Relaxed structures: Gd3Si5 on CdTe(001)

The contact is strained to fit the semiconductor's face, in one or more orientations, and the learned potential PET-MAD chose the terminations. DFT then relaxed each cell, with the semiconductor's middle held.

A periodic cell with two interfaces (Cd28Gd29Si41Te32), relaxed in r2SCAN:
130
Lattice="4.6391 4.6391 0 -9.2781 9.2781 0 4.455 -4.2454 42.5403" pbc="T T T"
Cd -2.32 2.32 0
Cd 2.32 2.32 0
Cd -6.959 6.959 0
Cd -2.32 6.959 0
Te -2.32 4.639 1.64
Te 2.32 4.639 1.64
Te -6.959 9.278 1.64
Te -2.32 9.278 1.64
Cd 0 4.639 3.28
Cd 4.639 4.639 3.28
Cd -4.639 9.278 3.28
Cd 0 9.278 3.28
Te 0 2.319 4.92
Te -4.639 6.959 4.92
Te 0 6.959 4.92
Te -4.639 11.598 4.92
Cd 2.324 6.904 6.525
Cd 2.296 2.314 6.586
Cd -2.32 6.968 6.557
Cd -2.316 11.595 6.561
Te -2.125 4.601 8.105
Te 2.185 4.662 8.236
Te -6.815 9.255 8.228
Te -2.452 9.273 8.203
Cd 4.681 4.099 9.424
Cd -4.587 4.704 9.421
Cd -0.061 4.871 10.089
Cd -4.563 9.276 10.233
Te 3.961 2.417 11.441
Te -4.343 6.669 11.367
Te 0.209 7.366 11.535
Te -0.096 3.388 12.595
Gd -1.935 5.781 13.139
Gd 2.133 6.274 13.811
Si -3.849 9.283 13.946
Gd -0.991 9.553 13.91
Gd 5.409 2.99 14.076
Si -5.665 7.809 14.135
Si -3.165 4.08 15.324
Si -0.292 7.011 15.384
Si -0.022 0.884 15.48
Si 2.914 3.865 15.543
Gd 2.989 0.848 15.913
Gd -0.106 3.921 15.859
Gd -3.279 7.113 15.986
Si -3.211 10.14 16.02
Si -6.19 7.172 16.371
Si -2.511 4.674 17.591
Si -0.842 6.299 17.632
Si 0.613 1.58 17.67
Gd 2.192 6.248 17.671
Si 2.226 3.241 17.753
Gd 5.177 3.217 17.804
Si -4.316 9.045 17.841
Gd -0.886 9.273 17.785
Si -6.195 7.161 19.354
Gd -0.193 3.93 19.591
Si -0.184 0.833 19.731
Gd 2.939 0.851 19.679
Si -3.236 3.954 19.673
Gd -3.207 7.015 19.726
Si -3.253 10.127 19.693
Si -0.222 6.932 19.83
Si 2.775 3.801 20.017
Gd 5.31 3.195 21.529
Gd -0.907 9.408 21.501
Si 0.935 1.942 21.572
Gd 2.21 6.322 21.558
Si -5.597 7.809 21.589
Si -2.357 4.796 21.686
Si -3.916 9.499 21.891
Si -0.689 6.532 22.275
Si 2.818 3.769 23.141
Si -0.148 0.812 23.407
Gd 2.899 0.798 23.53
Si -3.534 3.711 23.459
Gd -0.151 3.874 23.515
Si -6.617 6.803 23.517
Gd -3.372 7.001 23.48
Si -0.778 6.429 24.986
Si 5.372 0.228 25.187
Si -2.437 4.758 25.29
Si 3.691 -1.443 25.424
Si 2.239 3.225 25.398
Gd 2.228 6.252 25.4
Si 0.604 1.588 25.465
Gd 5.245 3.189 25.494
Gd -0.906 9.431 25.48
Gd -3.123 7.066 27.123
Gd -0.179 4.085 27.169
Si -0.098 7.076 27.19
Gd 2.953 0.805 27.334
Si -3.121 4.123 27.421
Si 5.953 0.762 27.493
Si 3.04 -2.217 27.577
Si -0.104 0.878 27.601
Si 2.827 3.871 27.613
Gd 2.046 6.502 29.115
Si -0.997 6.282 29.161
Gd -0.829 9.182 29.151
Gd 5.18 3.042 29.358
Cd 0.493 2.608 29.974
Te 2.436 0.499 30.703
Te -3.042 4.246 31.166
Te 6.636 1.015 31.333
Te 2.751 4.446 31.265
Gd -0.229 5.153 31.789
Cd 4.376 0.388 32.826
Cd 0.277 0.52 32.894
Cd -0.429 9.662 32.992
Te -0.124 2.948 34.214
Te -0.247 7.159 34.301
Te 4.494 2.755 34.445
Te 4.481 -1.884 34.462
Cd -2.472 2.7 35.882
Cd 2.144 -1.937 36.038
Cd 2.104 2.744 35.971
Cd -2.445 7.344 36.032
Te 2.136 0.394 37.62
Te 6.775 0.394 37.62
Te -2.504 5.033 37.62
Te 2.136 5.033 37.62
Cd -0.184 0.394 39.26
Cd 4.455 0.394 39.26
Cd -4.823 5.033 39.26
Cd -0.184 5.033 39.26
Te 4.455 -1.926 40.9
Te -0.184 2.713 40.9
Te 4.455 2.713 40.9
Te -0.184 7.352 40.9
